Relaxed structures from a DFT study of these cases:
- MoO2Cl2 adsorbed on a full inhibitor layer of butanethiol (bound by BuSH → C4H9S* + ½ H2; 5.4 per nm²) on bare Pt(111)
- the reaction MoO2Cl2 → MoO2Cl* + Cl* at a full inhibitor layer of butanethiol (bound by BuSH → C4H9S* + ½ H2; 5.4 per nm²) on bare Pt(111)
- the reaction [C4H9S]* + MoO2Cl2 → Cl* + [C4H9S]MoO2Cl at a full inhibitor layer of butanethiol (bound by BuSH → C4H9S* + ½ H2; 5.4 per nm²) on bare Pt(111)
- MoO2Cl2 adsorbed on a full inhibitor layer of butanethiol (bound by BuSH → C4H9S* + ½ H2; 5.4 per nm²), less one molecule per cell, on bare Pt(111)
- the reaction [C4H9S]* + MoO2Cl2 → Cl* + [C4H9S]MoO2Cl at a full inhibitor layer of butanethiol (bound by BuSH → C4H9S* + ½ H2; 5.4 per nm²), less one molecule per cell, on bare Pt(111)

They can include metastable forms and reference structures, such as a clean host or a free molecule. Learned potentials proposed many of the starting structures, and made any amorphous part.

A slab (C36Cl2H81MoO2Pt100S9), relaxed in r2SCAN+rVV10 with the first 50 atoms held:
231
Lattice="13.878 0 0 -6.939 12.0187 0 0 0 32.5" pbc="T T F"
Pt 0 1.602 6
Pt 2.776 1.602 6
Pt 5.551 1.602 6
Pt 8.327 1.602 6
Pt 11.102 1.602 6
Pt -1.388 4.006 6
Pt 1.388 4.006 6
Pt 4.163 4.006 6
Pt 6.939 4.006 6
Pt 9.715 4.006 6
Pt -2.776 6.41 6
Pt 0 6.41 6
Pt 2.776 6.41 6
Pt 5.551 6.41 6
Pt 8.327 6.41 6
Pt -4.163 8.814 6
Pt -1.388 8.814 6
Pt 1.388 8.814 6
Pt 4.163 8.814 6
Pt 6.939 8.814 6
Pt -5.551 11.217 6
Pt -2.776 11.217 6
Pt 0 11.217 6
Pt 2.776 11.217 6
Pt 5.551 11.217 6
Pt 1.388 0.801 8.266
Pt 4.163 0.801 8.266
Pt 6.939 0.801 8.266
Pt 9.715 0.801 8.266
Pt 12.49 0.801 8.266
Pt 0 3.205 8.266
Pt 2.776 3.205 8.266
Pt 5.551 3.205 8.266
Pt 8.327 3.205 8.266
Pt 11.102 3.205 8.266
Pt -1.388 5.609 8.266
Pt 1.388 5.609 8.266
Pt 4.163 5.609 8.266
Pt 6.939 5.609 8.266
Pt 9.715 5.609 8.266
Pt -2.776 8.012 8.266
Pt 0 8.012 8.266
Pt 2.776 8.012 8.266
Pt 5.551 8.012 8.266
Pt 8.327 8.012 8.266
Pt -4.163 10.416 8.266
Pt -1.388 10.416 8.266
Pt 1.388 10.416 8.266
Pt 4.163 10.416 8.266
Pt 6.939 10.416 8.266
Pt 2.77 0.009 10.477
Pt -1.35 2.395 10.483
Pt 4.129 2.435 10.492
Pt 7.005 2.407 10.523
Pt 9.742 2.398 10.509
Pt -2.727 4.812 10.489
Pt 5.552 4.817 10.482
Pt 8.349 4.797 10.48
Pt -4.123 7.197 10.513
Pt 1.387 7.174 10.532
Pt -5.518 9.582 10.516
Pt -0.021 9.575 10.483
Pt 2.81 9.639 10.527
Pt -1.396 11.982 10.473
Pt 1.368 11.985 10.512
Pt 4.196 11.959 10.529
Pt 1.389 2.402 10.645
Pt 0.053 4.801 10.575
Pt 2.772 4.834 10.588
Pt -1.366 7.2 10.632
Pt 6.953 7.218 10.555
Pt 4.19 7.262 10.563
Pt -2.789 9.596 10.627
Pt 6.91 11.998 10.553
Pt 5.642 9.63 10.656
Pt 5.564 1.587 12.642
Pt 11.143 1.547 12.684
Pt 8.251 6.362 12.711
Pt 1.425 8.782 12.688
Pt -5.528 11.202 12.695
Pt -1.337 3.935 12.757
Pt 6.963 3.915 12.793
Pt 9.785 3.857 12.755
Pt 4.119 3.975 12.796
Pt -2.604 6.388 12.85
Pt 5.55 6.445 12.834
Pt 4.194 8.817 12.837
Pt -0.06 11.143 12.796
Pt -2.794 11.218 12.828
Pt 0.067 1.589 12.868
Pt 2.757 1.611 12.873
Pt 8.296 1.589 12.861
Pt 2.789 6.454 12.899
Pt -4.028 8.8 12.888
Pt 2.718 11.245 12.854
Pt -1.274 8.687 12.952
Pt 7.033 8.867 12.983
Pt 1.408 3.965 13.075
Pt 0.098 6.324 13.09
Pt 5.558 11.168 13.382
S 9.714 5.478 14.281
S 5.62 4.813 14.399
S 8.696 0.347 14.708
S 3.461 0.426 14.68
S 8.562 8.441 14.744
S -0.802 10.045 14.728
S 12.914 0.926 14.766
S 4.348 9.849 14.866
H 5.621 1.487 15.034
Cl 2.901 7.014 15.217
S 1.754 4.324 15.309
Mo -0.437 5.837 15.494
H 0.801 8.422 15.513
H 1.476 10.04 15.487
C 4.712 1.369 15.638
O -1.338 4.399 15.644
H 5.543 7.902 15.552
H -4.724 10.634 15.591
H 10.386 1.836 15.669
H 4.257 2.357 15.749
H 8.649 4.054 15.822
O -1.508 7.137 15.791
C 0.592 9.459 15.76
H 10.43 3.941 15.915
C 9.579 4.62 15.915
H 6.952 11.07 15.856
H 1.049 0.452 16.035
C 9.846 0.949 15.997
H 0.305 2.585 16.037
C 5.442 8.894 15.986
H 6.419 9.365 15.958
C -4.879 9.662 16.048
C 0.02 0.105 16.095
H 10.566 0.131 16.103
H 2.016 2.105 16.051
C 5.952 5.378 16.124
H 6.849 6.002 16.062
C 1.308 2.892 16.321
H 5.078 5.999 16.343
H -3.172 8.346 16.325
H 8.134 9.716 16.711
C -3.663 9.174 16.839
H -1.466 11.748 16.752
H 6.929 3.596 16.855
H -3.425 6.264 16.949
H -2.912 9.97 16.858
C 5.029 0.703 16.965
H 5.183 3.583 16.963
C 6.06 4.219 17.091
C 9.611 5.582 17.082
H 8.704 6.193 17.074
C 0.249 9.626 17.23
H 8.234 0.427 17.333
C 9.064 1.143 17.295
H 8.609 2.139 17.307
C 13.243 0.389 17.433
H 3.939 8.304 17.389
C 4.876 8.865 17.392
H -0.149 10.628 17.417
H 5.295 11.988 17.429
H 5.813 1.298 17.451
H -0.53 8.909 17.501
H -3.825 11.886 17.475
H -0.759 1.469 17.569
Cl 0.473 6.282 17.647
H 4.63 9.881 17.725
C 1.365 3.194 17.818
H 2.678 4.902 17.808
C 3.864 0.523 17.929
H 11.464 3.629 17.866
H 1.941 8.476 17.858
H 2.21 10.208 17.866
H 3.499 3.378 18.049
H 6.142 7.245 18.009
H 3.368 1.48 18.097
H 0.474 3.757 18.105
C 1.477 9.431 18.108
H 9.046 8.021 18.223
H 1.305 2.233 18.341
C 2.599 3.938 18.316
C -4.027 8.765 18.265
C 9.752 4.857 18.424
C 5.845 8.227 18.382
H 6.768 8.812 18.436
C 9.936 0.94 18.532
H 10.823 1.575 18.47
H 9.01 4.052 18.486
C 6.113 4.671 18.548
H -2.365 7.386 18.503
H 7.132 10.742 18.514
H 3.361 11.925 18.525
H 1.167 0.169 18.599
C -6.806 11.828 18.616
C 11.152 4.303 18.666
H -1.99 5.109 18.703
H 6.997 5.296 18.714
H 5.243 5.302 18.755
H -4.447 9.629 18.796
C -2.851 8.198 19.048
H -2.113 11.004 19.112
H 9.501 5.562 19.224
H -2.087 8.956 19.225
H 6.945 2.804 19.271
C -2.616 11.961 19.259
H 5.194 2.922 19.433
C 6.126 3.488 19.504
H 11.2 3.756 19.611
C 1.133 9.459 19.59
H 4.317 7.5 19.735
H 5.032 0.611 19.754
C 9.207 1.207 19.84
C 2.541 4.147 19.822
C 5.237 8.091 19.77
H 0.485 8.618 19.845
C 13.359 0.164 19.946
H 8.269 0.649 19.891
H 0.606 10.379 19.858
H -3.453 11.798 19.941
H 8.973 2.267 19.954
H -3.165 7.817 20.023
H 5.398 11.8 19.995
H -0.567 1.249 20.078
H 1.654 4.728 20.089
H 3.416 4.685 20.194
H 4.981 9.071 20.181
H 2.029 9.394 20.213
H 2.488 3.191 20.353
H 6.242 3.809 20.541
H 5.924 7.605 20.466
H 9.816 0.912 20.697
H 6.975 11.765 20.788

A slab (C32ClH72Pt100S8), relaxed in r2SCAN+rVV10 with the first 50 atoms held:
213
Lattice="13.878 0 0 -6.939 12.0187 0 0 0 32.5" pbc="T T F"
Pt 0 1.602 6
Pt 2.776 1.602 6
Pt 5.551 1.602 6
Pt 8.327 1.602 6
Pt 11.102 1.602 6
Pt -1.388 4.006 6
Pt 1.388 4.006 6
Pt 4.163 4.006 6
Pt 6.939 4.006 6
Pt 9.715 4.006 6
Pt -2.776 6.41 6
Pt 0 6.41 6
Pt 2.776 6.41 6
Pt 5.551 6.41 6
Pt 8.327 6.41 6
Pt -4.163 8.814 6
Pt -1.388 8.814 6
Pt 1.388 8.814 6
Pt 4.163 8.814 6
Pt 6.939 8.814 6
Pt -5.551 11.217 6
Pt -2.776 11.217 6
Pt 0 11.217 6
Pt 2.776 11.217 6
Pt 5.551 11.217 6
Pt 1.388 0.801 8.266
Pt 4.163 0.801 8.266
Pt 6.939 0.801 8.266
Pt 9.715 0.801 8.266
Pt 12.49 0.801 8.266
Pt 0 3.205 8.266
Pt 2.776 3.205 8.266
Pt 5.551 3.205 8.266
Pt 8.327 3.205 8.266
Pt 11.102 3.205 8.266
Pt -1.388 5.609 8.266
Pt 1.388 5.609 8.266
Pt 4.163 5.609 8.266
Pt 6.939 5.609 8.266
Pt 9.715 5.609 8.266
Pt -2.776 8.012 8.266
Pt 0 8.012 8.266
Pt 2.776 8.012 8.266
Pt 5.551 8.012 8.266
Pt 8.327 8.012 8.266
Pt -4.163 10.416 8.266
Pt -1.388 10.416 8.266
Pt 1.388 10.416 8.266
Pt 4.163 10.416 8.266
Pt 6.939 10.416 8.266
Pt 4.159 2.384 10.478
Pt 12.48 2.377 10.486
Pt -2.761 4.815 10.508
Pt 0.016 4.818 10.49
Pt 2.779 4.803 10.461
Pt 5.579 4.806 10.489
Pt 8.348 4.767 10.497
Pt -4.122 7.213 10.495
Pt 1.395 7.202 10.477
Pt 6.934 7.237 10.505
Pt -0.015 9.581 10.504
Pt 2.804 9.638 10.546
Pt 8.339 9.591 10.509
Pt -4.146 12.005 10.481
Pt -1.359 11.976 10.505
Pt 6.899 12.004 10.506
Pt 1.378 2.345 10.575
Pt 7.005 2.396 10.554
Pt 9.718 2.397 10.568
Pt 4.224 7.252 10.554
Pt -2.781 9.613 10.63
Pt 1.39 11.952 10.599
Pt 4.115 11.972 10.556
Pt -1.383 7.212 10.698
Pt 5.579 9.653 10.703
Pt 8.33 6.349 12.623
Pt 11.059 1.532 12.731
Pt 5.596 1.583 12.673
Pt -1.324 3.985 12.713
Pt 4.144 3.977 12.708
Pt 2.808 6.37 12.733
Pt 1.423 8.745 12.685
Pt -5.551 11.226 12.677
Pt 1.434 4.011 12.771
Pt 8.324 1.509 12.902
Pt 0.06 1.677 12.851
Pt 2.756 1.654 12.866
Pt 6.963 3.93 12.872
Pt 9.778 3.919 12.888
Pt 0.093 6.336 12.937
Pt -2.685 6.383 12.92
Pt 5.536 6.397 12.862
Pt -4.057 8.821 12.861
Pt 4.151 8.779 12.898
Pt 6.94 8.831 12.933
Pt 0.078 11.115 12.86
Pt -2.814 11.253 12.854
Pt -1.306 8.699 12.983
Pt 5.605 11.205 12.984
Pt 2.925 11.162 13.806
S 12.754 0.832 14.595
S 5.907 4.957 14.618
S 8.437 8.343 14.587
S 3.404 0.466 14.699
S 10.22 5.291 14.67
S -0.912 10.123 14.712
S 3.379 9.235 14.946
S 8.564 0.616 14.977
H 5.263 1.997 15
Cl 0.71 6.113 15.211
H 10.047 2.445 15.316
H -1.418 4.561 15.286
H -5.428 10.592 15.439
H 5.599 9.95 15.565
C 4.719 1.312 15.664
H 3.525 3.773 15.693
H 7.312 6.605 15.672
H 1.004 0.624 15.752
C -2.361 4.7 15.821
H 0.557 8.52 15.794
C 6.996 5.599 15.947
C -5.338 9.61 15.9
H 1.125 10.201 15.937
H 5.409 0.521 15.974
C 9.584 1.739 16.001
H 7.89 4.973 15.966
C 0.254 9.548 16.001
H -3.221 9.786 15.997
C -0.037 0.559 16.073
H 2.214 2.699 16.085
C 4.793 9.436 16.089
H 11.186 3.733 16.206
H 5.115 8.409 16.299
H 6.691 11.565 16.416
H 10.37 1.132 16.456
C 3.123 3.149 16.5
H -1.801 6.639 16.536
H 7.67 9.421 16.538
H 7.837 2.855 16.572
C -4.032 9.476 16.663
H -0.154 2.586 16.796
C 4.129 2.058 16.853
C -2.233 5.718 16.941
H -3.846 8.424 16.914
C 8.715 2.407 17.055
H 4.142 11.202 17.11
C -0.367 1.573 17.155
H 5.312 6.137 17.175
C 6.256 5.586 17.27
H -3.23 5.968 17.33
C -0.429 9.714 17.349
C 4.324 10.146 17.345
H 12.438 1.54 17.382
H 4.977 2.51 17.386
H 2.014 4.758 17.431
H -0.901 10.704 17.395
H 9.285 3.239 17.494
H 5.982 4.56 17.54
H -1.238 8.983 17.459
H 3.681 1.342 17.555
H 7.622 0.687 17.744
C 2.774 4.021 17.697
H -0.398 4.885 17.659
H 3.36 9.729 17.657
H -4.508 11.288 17.72
C -4.036 10.323 17.938
H 3.652 4.563 18.056
C -1.368 5.18 18.072
H 7.366 7.229 18.094
H 1.495 1.389 18.211
C 8.269 1.463 18.168
H 6.293 10.391 18.178
H -3.005 10.548 18.224
C 0.428 1.286 18.429
C 7.103 6.203 18.378
H 1.355 10.32 18.369
H 2.399 3.424 18.533
H -1.83 4.269 18.471
H 8.053 5.66 18.454
H 1.02 8.604 18.499
C 0.549 9.593 18.513
C 5.31 10.033 18.5
H 9.149 0.942 18.566
H 0.278 0.24 18.719
H -0.635 7.071 18.806
H 5.443 8.976 18.759
H 6.658 2.702 18.927
H 8.11 9.379 18.87
C -4.736 9.647 19.11
C -1.165 6.196 19.185
C 7.549 2.187 19.296
H 0.229 3.24 19.351
H -4.217 8.724 19.384
H 4.741 11.879 19.478
C 0.048 2.192 19.592
H -2.123 6.535 19.59
C 6.394 6.199 19.725
H 5.433 6.717 19.663
C 4.856 10.819 19.722
H -1.013 2.089 19.839
H 8.197 2.94 19.753
C -0.127 9.844 19.855
H -0.548 10.853 19.889
H -0.58 5.783 20.01
H -0.947 9.141 20.023
H -4.76 10.292 19.991
H 7.232 1.498 20.081
H 6.192 5.177 20.056
H 3.89 10.457 20.083
H 0.623 1.947 20.486
H 6.991 6.689 20.496
H 5.573 10.742 20.542
H 0.574 9.746 20.685

A molecule (C4ClH9MoO2S), relaxed in r2SCAN+rVV10:
18
C4ClH9MoO2S
C 0.03 1.717 2.131
C 0.172 0.823 0.908
C -0.613 -0.474 1.05
C -0.477 -1.417 -0.134
S -1.302 -0.746 -1.644
H -1.015 1.987 2.301
H 0.392 1.215 3.031
H 0.597 2.64 2.014
H 1.226 0.588 0.733
H -0.171 1.357 0.017
H -0.262 -1.019 1.935
H -1.672 -0.254 1.221
H -0.973 -2.371 0.047
H 0.573 -1.624 -0.352
Mo 0.513 -0.531 -3.026
O 1.771 0.166 -2.141
O 0.045 0.497 -4.272
Cl 1.166 -2.554 -3.82

A slab (C32Cl2H72MoO2Pt100S8), relaxed in r2SCAN+rVV10 with the first 50 atoms held:
217
Lattice="13.878 0 0 -6.939 12.0187 0 0 0 30" pbc="T T F"
Pt 0 1.602 6
Pt 2.776 1.602 6
Pt 5.551 1.602 6
Pt 8.327 1.602 6
Pt 11.102 1.602 6
Pt -1.388 4.006 6
Pt 1.388 4.006 6
Pt 4.163 4.006 6
Pt 6.939 4.006 6
Pt 9.715 4.006 6
Pt -2.776 6.41 6
Pt 0 6.41 6
Pt 2.776 6.41 6
Pt 5.551 6.41 6
Pt 8.327 6.41 6
Pt -4.163 8.814 6
Pt -1.388 8.814 6
Pt 1.388 8.814 6
Pt 4.163 8.814 6
Pt 6.939 8.814 6
Pt -5.551 11.217 6
Pt -2.776 11.217 6
Pt 0 11.217 6
Pt 2.776 11.217 6
Pt 5.551 11.217 6
Pt 1.388 0.801 8.266
Pt 4.163 0.801 8.266
Pt 6.939 0.801 8.266
Pt 9.715 0.801 8.266
Pt 12.49 0.801 8.266
Pt 0 3.205 8.266
Pt 2.776 3.205 8.266
Pt 5.551 3.205 8.266
Pt 8.327 3.205 8.266
Pt 11.102 3.205 8.266
Pt -1.388 5.609 8.266
Pt 1.388 5.609 8.266
Pt 4.163 5.609 8.266
Pt 6.939 5.609 8.266
Pt 9.715 5.609 8.266
Pt -2.776 8.012 8.266
Pt 0 8.012 8.266
Pt 2.776 8.012 8.266
Pt 5.551 8.012 8.266
Pt 8.327 8.012 8.266
Pt -4.163 10.416 8.266
Pt -1.388 10.416 8.266
Pt 1.388 10.416 8.266
Pt 4.163 10.416 8.266
Pt 6.939 10.416 8.266
Pt -1.352 2.366 10.476
Pt 4.168 2.378 10.476
Pt -2.751 4.797 10.499
Pt 0.041 4.772 10.472
Pt 2.782 4.787 10.513
Pt 5.585 4.791 10.499
Pt 8.347 4.788 10.516
Pt -4.152 7.197 10.493
Pt 1.43 7.193 10.471
Pt 6.917 7.214 10.52
Pt -0.004 9.57 10.494
Pt 2.828 9.64 10.549
Pt 8.335 9.585 10.505
Pt -6.929 12.015 10.511
Pt -4.144 12.015 10.499
Pt -1.37 11.967 10.501
Pt 4.162 11.983 10.51
Pt 7.009 2.409 10.569
Pt 9.723 2.421 10.559
Pt -1.417 7.224 10.587
Pt 4.181 7.176 10.619
Pt -2.797 9.611 10.616
Pt 5.602 9.625 10.645
Pt 1.373 11.985 10.555
Pt 1.419 2.385 10.694
Pt 5.593 1.561 12.676
Pt 11.131 1.57 12.699
Pt -1.304 3.934 12.701
Pt 4.185 3.935 12.697
Pt 0.059 6.328 12.717
Pt 8.365 6.297 12.687
Pt 1.458 8.719 12.701
Pt -5.532 11.175 12.702
Pt -4.072 8.769 12.832
Pt -0.009 11.089 12.844
Pt 0.086 1.585 12.917
Pt 8.326 1.553 12.912
Pt 6.97 3.907 12.9
Pt 9.804 3.899 12.915
Pt -2.659 6.337 12.87
Pt 2.87 6.389 12.911
Pt 5.574 6.404 12.907
Pt -1.308 8.654 12.938
Pt 4.159 8.782 12.872
Pt 6.896 8.845 12.921
Pt -2.784 11.162 12.86
Pt 5.548 11.158 12.934
Pt 2.806 1.579 12.952
Pt 1.432 3.927 12.96
Pt 2.795 11.138 12.957
S 8.389 8.158 14.492
S 12.841 0.627 14.629
S 5.972 4.97 14.641
S 8.8 0.28 14.743
S 3.539 0.359 14.741
S 10.402 5.223 14.692
S 1.73 5.433 14.66
S -0.741 9.91 14.756
H 1.133 8.374 15
H 5.836 1.095 15.081
H -1.755 3.627 15.388
H 10.19 2.086 15.546
H 3.49 3.996 15.504
C 0.658 9.125 15.646
C 4.915 1.176 15.668
H 4.638 2.233 15.716
H -1.297 5.314 15.683
H 8.1 5.441 15.724
H -4.506 10.043 15.663
C -2.114 4.591 15.765
H 1.391 9.917 15.82
H 7.037 10.9 15.806
H 1.027 0.398 15.858
H 10.775 0.494 16.046
C 9.889 1.121 15.956
C 2.835 4.737 15.961
C 7.056 5.467 16.035
C -4.97 9.111 15.992
C -6.905 11.973 15.972
Cl 4.65 9.147 16.137
H -3.195 7.904 16.185
H 3.446 5.582 16.296
H 6.787 6.5 16.274
H 8 9.316 16.56
H -0.495 7.67 16.734
H 1.579 3.202 16.8
C -4.039 8.23 16.806
H 6.988 3.495 16.871
C 0.191 8.499 16.949
H -1.412 11.608 16.992
C 5.092 0.593 17.062
C 1.993 4.176 17.095
H 9.293 7.33 17.11
H 8.292 1.871 17.208
H 10.429 3.736 17.213
C 6.756 4.521 17.185
C 11.206 4.507 17.177
H 1.935 7.262 17.168
C 13.263 0.308 17.303
C 9.176 1.23 17.298
H 12.995 1.372 17.298
H 1.133 4.833 17.269
H 1.065 11.446 17.296
H 5.685 4.549 17.41
H 10.709 5.452 17.422
H 5.381 11.777 17.411
H -0.374 9.233 17.54
H -3.777 11.784 17.502
H 5.838 1.221 17.569
H -2.803 9.718 17.738
H 3.27 1.487 17.767
C 1.389 8.007 17.757
H 2.717 11.23 17.843
C 3.817 0.547 17.894
H 2.074 8.85 17.895
C 1.853 11.902 17.903
H 9.862 1.743 17.985
H -1.041 3.331 17.966
C -3.524 8.954 18.047
H 3.688 3.459 18.226
C -1.612 4.226 18.234
H -0.892 5.051 18.234
Mo 5.192 8.351 18.195
H 8.609 4.786 18.25
O 4.69 6.736 18.307
H 1.234 0.541 18.358
C 2.789 4.064 18.393
C 7.536 4.871 18.448
O 6.872 8.472 18.405
C 0.28 0.027 18.504
H -4.354 9.48 18.533
H -2.071 7.429 18.578
H 7.451 10.976 18.553
H 3.15 5.058 18.666
H 7.349 5.918 18.706
H 0.352 6.575 19.02
C -2.885 7.994 19.04
C 1.019 7.435 19.117
H 1.611 2.474 19.29
C 1.383 12.006 19.346
C 4.094 0.302 19.369
H 7.424 0.603 19.426
H 7.344 2.921 19.377
H -3.626 7.277 19.403
C 1.969 3.477 19.532
H -2.266 11.403 19.51
C 7.15 3.971 19.613
C -2.218 4.07 19.622
H 10.966 3.226 19.655
H 1.093 4.098 19.737
H 1.907 7.108 19.661
H 0.505 8.18 19.73
C 13.517 0.485 19.808
H 4.671 1.125 19.799
H -0.577 1.556 19.779
H 6.085 4.071 19.842
Cl 4.129 9.601 19.778
H 1.147 11.021 19.755
H 3.17 0.203 19.942
H -2.775 4.967 19.904
H -2.476 8.519 19.906
H 9.093 0.433 19.981
H 5.637 11.98 19.987
H -1.452 3.899 20.38
H 2.553 3.41 20.452
H 7.712 4.215 20.517
H 0.292 0.299 20.663

A slab (C32Cl2H72MoO2Pt100S8), relaxed in r2SCAN+rVV10 with the first 50 atoms held:
217
Lattice="13.878 0 0 -6.939 12.0187 0 0 0 30" pbc="T T F"
Pt 0 1.602 6
Pt 2.776 1.602 6
Pt 5.551 1.602 6
Pt 8.327 1.602 6
Pt 11.102 1.602 6
Pt -1.388 4.006 6
Pt 1.388 4.006 6
Pt 4.163 4.006 6
Pt 6.939 4.006 6
Pt 9.715 4.006 6
Pt -2.776 6.41 6
Pt 0 6.41 6
Pt 2.776 6.41 6
Pt 5.551 6.41 6
Pt 8.327 6.41 6
Pt -4.163 8.814 6
Pt -1.388 8.814 6
Pt 1.388 8.814 6
Pt 4.163 8.814 6
Pt 6.939 8.814 6
Pt -5.551 11.217 6
Pt -2.776 11.217 6
Pt 0 11.217 6
Pt 2.776 11.217 6
Pt 5.551 11.217 6
Pt 1.388 0.801 8.266
Pt 4.163 0.801 8.266
Pt 6.939 0.801 8.266
Pt 9.715 0.801 8.266
Pt 12.49 0.801 8.266
Pt 0 3.205 8.266
Pt 2.776 3.205 8.266
Pt 5.551 3.205 8.266
Pt 8.327 3.205 8.266
Pt 11.102 3.205 8.266
Pt -1.388 5.609 8.266
Pt 1.388 5.609 8.266
Pt 4.163 5.609 8.266
Pt 6.939 5.609 8.266
Pt 9.715 5.609 8.266
Pt -2.776 8.012 8.266
Pt 0 8.012 8.266
Pt 2.776 8.012 8.266
Pt 5.551 8.012 8.266
Pt 8.327 8.012 8.266
Pt -4.163 10.416 8.266
Pt -1.388 10.416 8.266
Pt 1.388 10.416 8.266
Pt 4.163 10.416 8.266
Pt 6.939 10.416 8.266
Pt 2.795 0 10.487
Pt -1.356 2.369 10.473
Pt 4.174 2.38 10.48
Pt -2.757 4.797 10.499
Pt 0.038 4.779 10.471
Pt 2.786 4.792 10.512
Pt 5.586 4.789 10.502
Pt 8.341 4.789 10.526
Pt 1.431 7.197 10.476
Pt 6.918 7.207 10.523
Pt 9.725 7.19 10.497
Pt 0 9.574 10.497
Pt 8.333 9.574 10.496
Pt -6.935 12.014 10.5
Pt -1.367 11.974 10.502
Pt 4.156 11.981 10.511
Pt 7.008 2.405 10.588
Pt 9.715 2.422 10.56
Pt -1.414 7.225 10.59
Pt 4.182 7.179 10.622
Pt -2.793 9.607 10.599
Pt 2.825 9.64 10.556
Pt 5.597 9.62 10.643
Pt 1.372 11.988 10.564
Pt 1.419 2.393 10.675
Pt 5.585 1.559 12.703
Pt 11.128 1.569 12.689
Pt -1.309 3.935 12.696
Pt 4.181 3.936 12.703
Pt 0.059 6.335 12.726
Pt 8.362 6.282 12.703
Pt 1.457 8.724 12.713
Pt -5.534 11.167 12.67
Pt -4.058 8.773 12.817
Pt 0.002 11.106 12.847
Pt -2.783 11.164 12.829
Pt 0.089 1.588 12.895
Pt 2.799 1.59 12.93
Pt 1.422 3.941 12.941
Pt 6.958 3.896 12.925
Pt 9.797 3.893 12.92
Pt -2.651 6.334 12.875
Pt 2.875 6.393 12.913
Pt 5.572 6.395 12.913
Pt -1.304 8.661 12.934
Pt 4.156 8.787 12.885
Pt 6.885 8.842 12.914
Pt 5.541 11.165 12.927
Pt 8.324 1.549 12.951
Pt 2.791 11.142 12.976
S 8.398 8.125 14.445
S 12.908 0.604 14.625
S 3.484 0.325 14.698
S 5.951 4.962 14.658
S 10.413 5.21 14.695
S 1.735 5.434 14.656
S -0.783 9.952 14.737
S 8.834 0.278 14.787
H 1.147 8.496 15.062
H 5.788 0.831 15.32
H -5.956 11.376 15.264
H -1.851 3.515 15.39
H 10.325 2.033 15.504
H 3.218 3.711 15.477
H -1.263 5.164 15.667
H 8.088 5.49 15.691
C 0.573 9.185 15.697
H -4.529 9.935 15.732
C 4.81 1.028 15.768
H 4.656 2.111 15.793
C -2.132 4.506 15.759
C -6.779 11.829 15.816
C 10.01 1.085 15.942
C 2.783 4.603 15.93
H 10.878 0.426 15.991
C 7.053 5.481 16.031
C -5.042 9.013 16.012
H 1.237 10.008 15.975
H 3.58 5.303 16.188
Cl 4.297 9.237 16.201
H 6.755 6.504 16.282
H 6.491 11.032 16.255
H -3.248 7.879 16.358
H 1.528 1.317 16.463
H 7.886 9.235 16.5
H -0.568 7.604 16.608
H 1.051 3.678 16.798
C 0.646 0.804 16.858
H 7.147 3.521 16.896
C -4.179 8.122 16.884
C 0.015 8.48 16.921
H -0.114 1.577 17.021
C 4.659 0.395 17.142
C 1.898 4.292 17.122
H 9.177 7.178 17.07
H -2.002 11.356 17.076
H 10.24 3.921 17.171
C 6.827 4.528 17.192
C 11.188 4.471 17.174
C 9.404 1.246 17.327
H 8.53 1.905 17.291
H 1.83 7.401 17.305
H 3.604 0.416 17.439
H 5.755 4.467 17.411
H 1.48 5.227 17.51
H -2.931 5.492 17.49
H -0.676 9.146 17.456
H 1.212 11.524 17.574
H 2.918 11.229 17.844
H 6.546 1.045 17.942
H 10.155 1.768 17.934
H 2.988 2.602 17.88
H -1.548 2.801 17.888
C 1.147 8.06 17.854
H -3.276 9.696 18.048
H -5.449 11.2 17.997
C 2.115 11.952 18.024
H -0.777 4.351 18.146
O 4.428 6.596 18.104
Mo 4.924 8.219 18.132
H 1.726 8.952 18.117
C 0.941 0.108 18.189
C 5.488 1.088 18.215
H 5.224 2.149 18.246
C 2.655 3.582 18.24
C -1.743 3.838 18.183
C -3.873 8.794 18.222
H 8.641 4.999 18.256
O 6.613 8.34 18.262
H 5.874 11.302 18.35
H 3.558 4.154 18.478
C 7.564 4.971 18.453
H 7.271 5.997 18.693
H -2.225 7.477 18.733
H -4.813 9.119 18.678
H 1.601 0.734 18.796
H 0.068 6.493 18.904
C 6.606 11.828 18.969
C 0.668 7.38 19.127
C -3.148 7.857 19.177
H 13.072 0.736 19.308
H 0.885 2.871 19.277
H 7.579 3.03 19.42
H -3.78 6.999 19.422
C 8.857 0.112 19.522
C 1.806 3.417 19.494
C 5.267 0.459 19.584
C 11.582 3.881 19.601
C 7.278 4.059 19.637
H -1.346 11.434 19.594
H 8.1 0.87 19.734
H 10.612 3.379 19.662
H 1.512 7.067 19.745
H 0.047 8.054 19.722
H 4.205 0.475 19.847
H 6.797 11.205 19.844
H 6.21 4.049 19.87
H 1.522 4.391 19.9
H -2.439 4.912 19.931
Cl 3.974 9.281 19.908
H 9.788 0.43 19.999
H 1.601 11.202 19.999
H -2.887 8.358 20.111
H 2.343 2.873 20.274
H -1.622 3.394 20.309
H 5.813 0.987 20.367
H 7.815 4.382 20.531
